Relaxed structures from a DFT study of CHCHCHCCH adsorbed on Ru(10-11)

They can include metastable forms and reference structures, such as a clean host or a free molecule. Learned potentials proposed many of the starting structures, and made any amorphous part.

A slab (C5H4Ru56), relaxed in rev-vdW-DF2 with the first 28 atoms held:
65
Lattice="9.7555 0 0 -4.8777 9.4871 0 0 0 22.5" pbc="T T F"
Ru 3.493 0 6
Ru 8.371 1.355 6
Ru 3.493 2.711 6
Ru -1.385 4.066 6
Ru 3.493 5.421 6
Ru -1.385 6.777 6
Ru 3.493 8.132 6
Ru 0.866 0 6.343
Ru 5.743 1.355 6.343
Ru 0.866 2.711 6.343
Ru 5.744 4.066 6.343
Ru 0.866 5.421 6.343
Ru 5.744 6.777 6.343
Ru 0.866 8.132 6.343
Ru 7.241 0 8.058
Ru 2.363 1.355 8.058
Ru 7.241 2.711 8.058
Ru 2.363 4.066 8.058
Ru -2.515 5.421 8.058
Ru 2.363 6.777 8.058
Ru -2.515 8.132 8.058
Ru 4.614 0 8.401
Ru -0.264 1.355 8.401
Ru 4.614 2.711 8.401
Ru -0.264 4.066 8.401
Ru 4.614 5.421 8.401
Ru -0.264 6.777 8.401
Ru 4.614 8.132 8.401
Ru 6.116 1.359 10.12
Ru 1.227 2.729 10.149
Ru 1.237 5.42 10.139
Ru 6.123 6.794 10.146
Ru 1.222 0.006 10.155
Ru 6.113 4.064 10.181
Ru 1.227 8.134 10.153
Ru 8.354 0.001 10.489
Ru 3.481 1.375 10.49
Ru 8.345 2.705 10.46
Ru 3.49 4.069 10.494
Ru -1.408 5.441 10.461
Ru 3.504 6.761 10.495
Ru -1.396 8.154 10.473
Ru 0.117 1.364 12.137
Ru 0.125 4.062 12.101
Ru 0.166 6.79 12.114
Ru 5.031 8.148 12.141
Ru 0.13 9.482 12.145
Ru 4.994 2.749 12.236
Ru 5.042 5.438 12.184
Ru 2.348 0.013 12.432
Ru 7.196 1.36 12.413
Ru 2.355 8.148 12.425
Ru 2.319 2.636 12.492
Ru 7.326 4.044 12.508
Ru 2.339 5.488 12.486
Ru -2.48 6.861 12.522
C 4.361 4.068 13.737
C 2.942 4.032 13.864
C -2.029 5.547 14.03
C 5.285 4.987 14.32
C 6.717 4.655 14.5
H -1.048 5.544 14.526
H 2.44 4.084 14.845
H 4.877 5.799 14.944
H 6.968 3.913 15.274

A slab (C5H4Ru56), relaxed in rev-vdW-DF2 with the first 28 atoms held:
65
Lattice="9.7555 0 0 -4.8777 9.4871 0 0 0 22.5" pbc="T T F"
Ru 3.493 0 6
Ru 8.371 1.355 6
Ru 3.493 2.711 6
Ru -1.385 4.066 6
Ru 3.493 5.421 6
Ru -1.385 6.777 6
Ru 3.493 8.132 6
Ru 0.866 0 6.343
Ru 5.743 1.355 6.343
Ru 0.866 2.711 6.343
Ru 5.744 4.066 6.343
Ru 0.866 5.421 6.343
Ru 5.744 6.777 6.343
Ru 0.866 8.132 6.343
Ru 7.241 0 8.058
Ru 2.363 1.355 8.058
Ru 7.241 2.711 8.058
Ru 2.363 4.066 8.058
Ru -2.515 5.421 8.058
Ru 2.363 6.777 8.058
Ru -2.515 8.132 8.058
Ru 4.614 0 8.401
Ru -0.264 1.355 8.401
Ru 4.614 2.711 8.401
Ru -0.264 4.066 8.401
Ru 4.614 5.421 8.401
Ru -0.264 6.777 8.401
Ru 4.614 8.132 8.401
Ru 1.215 0.002 10.149
Ru 6.097 1.364 10.146
Ru 1.237 2.711 10.14
Ru 6.11 4.082 10.139
Ru 6.111 6.771 10.146
Ru 1.227 8.149 10.146
Ru 1.227 5.426 10.17
Ru 8.347 0.02 10.485
Ru 3.471 1.358 10.484
Ru -1.386 2.728 10.492
Ru 3.475 4.049 10.453
Ru -1.386 5.427 10.501
Ru 3.463 6.798 10.457
Ru -1.387 8.114 10.493
Ru 4.986 0.049 12.143
Ru 0.14 1.348 12.141
Ru 5.028 2.731 12.129
Ru 4.973 5.421 12.112
Ru 5.008 8.129 12.125
Ru 0.177 4.046 12.213
Ru 0.15 6.777 12.287
Ru 7.217 1.364 12.419
Ru 2.389 2.663 12.431
Ru -2.539 9.483 12.42
Ru 7.191 4.014 12.48
Ru 2.455 5.399 12.51
Ru -2.571 6.875 12.488
Ru 2.377 8.203 12.459
C -0.669 5.288 13.676
C -2.053 5.461 13.882
C 1.514 6.782 13.852
C 0.413 4.669 14.392
H 2.004 7.67 14.384
C 1.594 5.51 14.527
H -2.518 5.465 14.879
H 0.243 3.841 15.089
H 2.308 5.324 15.336

A slab (C5H4Ru56), relaxed in rev-vdW-DF2 with the first 28 atoms held:
65
Lattice="9.7555 0 0 -4.8777 9.4871 0 0 0 22.5" pbc="T T F"
Ru 3.493 0 6
Ru 8.371 1.355 6
Ru 3.493 2.711 6
Ru -1.385 4.066 6
Ru 3.493 5.421 6
Ru -1.385 6.777 6
Ru 3.493 8.132 6
Ru 0.866 0 6.343
Ru 5.743 1.355 6.343
Ru 0.866 2.711 6.343
Ru 5.744 4.066 6.343
Ru 0.866 5.421 6.343
Ru 5.744 6.777 6.343
Ru 0.866 8.132 6.343
Ru 7.241 0 8.058
Ru 2.363 1.355 8.058
Ru 7.241 2.711 8.058
Ru 2.363 4.066 8.058
Ru -2.515 5.421 8.058
Ru 2.363 6.777 8.058
Ru -2.515 8.132 8.058
Ru 4.614 0 8.401
Ru -0.264 1.355 8.401
Ru 4.614 2.711 8.401
Ru -0.264 4.066 8.401
Ru 4.614 5.421 8.401
Ru -0.264 6.777 8.401
Ru 4.614 8.132 8.401
Ru 1.235 0.012 10.113
Ru 6.104 4.07 10.125
Ru 1.238 8.137 10.148
Ru 6.094 1.354 10.16
Ru 1.215 2.716 10.15
Ru 1.229 5.418 10.157
Ru 6.107 6.785 10.168
Ru 8.369 0.007 10.464
Ru 3.484 1.365 10.494
Ru 8.347 2.706 10.481
Ru 3.484 4.073 10.489
Ru -1.391 5.445 10.48
Ru 3.478 6.776 10.481
Ru -1.386 8.137 10.494
Ru 0.117 1.35 12.134
Ru 5.001 2.729 12.143
Ru 0.088 4.03 12.14
Ru 4.974 0.051 12.201
Ru 5.002 5.457 12.202
Ru 0.12 6.753 12.205
Ru 5.01 8.109 12.209
Ru 7.242 1.418 12.422
Ru 2.323 2.691 12.426
Ru 7.204 4.087 12.411
Ru -2.495 6.774 12.429
Ru -2.574 9.483 12.412
Ru 2.348 5.33 12.483
Ru 2.379 8.229 12.511
C 3.027 6.772 13.84
C 4.444 6.795 13.785
C 0.747 8.113 13.757
H 0.079 8.947 14.168
C 0.683 6.849 14.434
C 1.956 6.143 14.548
H 5.033 6.784 14.715
H -0.147 6.582 15.096
H 2.101 5.38 15.32

A slab (C5H4Ru56), relaxed in rev-vdW-DF2 with the first 28 atoms held:
65
Lattice="9.7555 0 0 -4.8777 9.4871 0 0 0 22.5" pbc="T T F"
Ru 3.493 0 6
Ru 8.371 1.355 6
Ru 3.493 2.711 6
Ru -1.385 4.066 6
Ru 3.493 5.421 6
Ru -1.385 6.777 6
Ru 3.493 8.132 6
Ru 0.866 0 6.343
Ru 5.743 1.355 6.343
Ru 0.866 2.711 6.343
Ru 5.744 4.066 6.343
Ru 0.866 5.421 6.343
Ru 5.744 6.777 6.343
Ru 0.866 8.132 6.343
Ru 7.241 0 8.058
Ru 2.363 1.355 8.058
Ru 7.241 2.711 8.058
Ru 2.363 4.066 8.058
Ru -2.515 5.421 8.058
Ru 2.363 6.777 8.058
Ru -2.515 8.132 8.058
Ru 4.614 0 8.401
Ru -0.264 1.355 8.401
Ru 4.614 2.711 8.401
Ru -0.264 4.066 8.401
Ru 4.614 5.421 8.401
Ru -0.264 6.777 8.401
Ru 4.614 8.132 8.401
Ru 6.105 1.373 10.146
Ru 1.216 2.713 10.15
Ru 6.098 4.075 10.146
Ru 1.238 5.421 10.14
Ru 6.11 6.793 10.14
Ru -3.644 9.482 10.145
Ru 1.227 8.137 10.169
Ru 8.341 0.022 10.457
Ru 3.491 1.338 10.493
Ru 8.347 2.731 10.485
Ru 3.471 4.069 10.484
Ru -1.385 5.438 10.492
Ru 3.475 6.761 10.453
Ru -1.386 8.137 10.5
Ru 0.131 1.352 12.125
Ru 4.986 2.761 12.143
Ru 0.14 4.059 12.141
Ru 5.028 5.442 12.129
Ru 4.974 8.132 12.112
Ru 0.178 6.757 12.211
Ru 5.027 0.001 12.285
Ru 2.34 2.706 12.42
Ru 7.217 4.075 12.419
Ru 2.39 5.374 12.431
Ru 2.307 0.099 12.488
Ru 7.254 1.426 12.458
Ru -2.564 6.725 12.48
Ru 2.455 8.111 12.51
C -0.67 7.995 13.675
C 6.388 0.006 13.853
C -2.053 8.172 13.883
H 6.878 0.892 14.387
C 0.414 7.375 14.389
C 1.591 8.22 14.527
H -2.518 8.177 14.879
H 0.248 6.545 15.084
H 2.304 8.034 15.338

A slab (C5H4Ru56), relaxed in rev-vdW-DF2 with the first 28 atoms held:
65
Lattice="9.7555 0 0 -4.8777 9.4871 0 0 0 22.5" pbc="T T F"
Ru 3.493 0 6
Ru 8.371 1.355 6
Ru 3.493 2.711 6
Ru -1.385 4.066 6
Ru 3.493 5.421 6
Ru -1.385 6.777 6
Ru 3.493 8.132 6
Ru 0.866 0 6.343
Ru 5.743 1.355 6.343
Ru 0.866 2.711 6.343
Ru 5.744 4.066 6.343
Ru 0.866 5.421 6.343
Ru 5.744 6.777 6.343
Ru 0.866 8.132 6.343
Ru 7.241 0 8.058
Ru 2.363 1.355 8.058
Ru 7.241 2.711 8.058
Ru 2.363 4.066 8.058
Ru -2.515 5.421 8.058
Ru 2.363 6.777 8.058
Ru -2.515 8.132 8.058
Ru 4.614 0 8.401
Ru -0.264 1.355 8.401
Ru 4.614 2.711 8.401
Ru -0.264 4.066 8.401
Ru 4.614 5.421 8.401
Ru -0.264 6.777 8.401
Ru 4.614 8.132 8.401
Ru 1.229 2.715 10.133
Ru 6.099 4.083 10.14
Ru 6.111 6.773 10.139
Ru 1.252 8.161 10.127
Ru 1.218 -0.001 10.156
Ru 6.099 1.363 10.152
Ru 1.236 5.426 10.17
Ru 8.358 0.021 10.476
Ru 3.468 1.364 10.486
Ru -1.391 2.735 10.506
Ru 3.46 4.069 10.47
Ru -1.391 5.413 10.488
Ru 3.459 6.79 10.484
Ru -1.393 8.129 10.479
Ru 5.02 0.016 12.144
Ru 0.131 1.337 12.142
Ru 5.022 2.725 12.13
Ru 5.023 5.421 12.104
Ru 0.111 6.776 12.132
Ru 5.029 8.142 12.123
Ru 0.147 4.08 12.211
Ru 2.36 -0.001 12.429
Ru 7.219 1.352 12.431
Ru 2.36 2.669 12.414
Ru 7.225 4.023 12.503
Ru 2.472 5.385 12.539
Ru -2.541 6.832 12.506
Ru 2.325 8.159 12.524
C -0.346 5.582 13.709
C -1.757 5.424 13.85
C 2.563 6.9 14.107
C 0.752 5.07 14.463
H 3.481 7.241 14.617
C 2.015 5.726 14.696
H -2.227 5.339 14.846
H 0.567 4.196 15.104
H 2.629 5.244 15.468
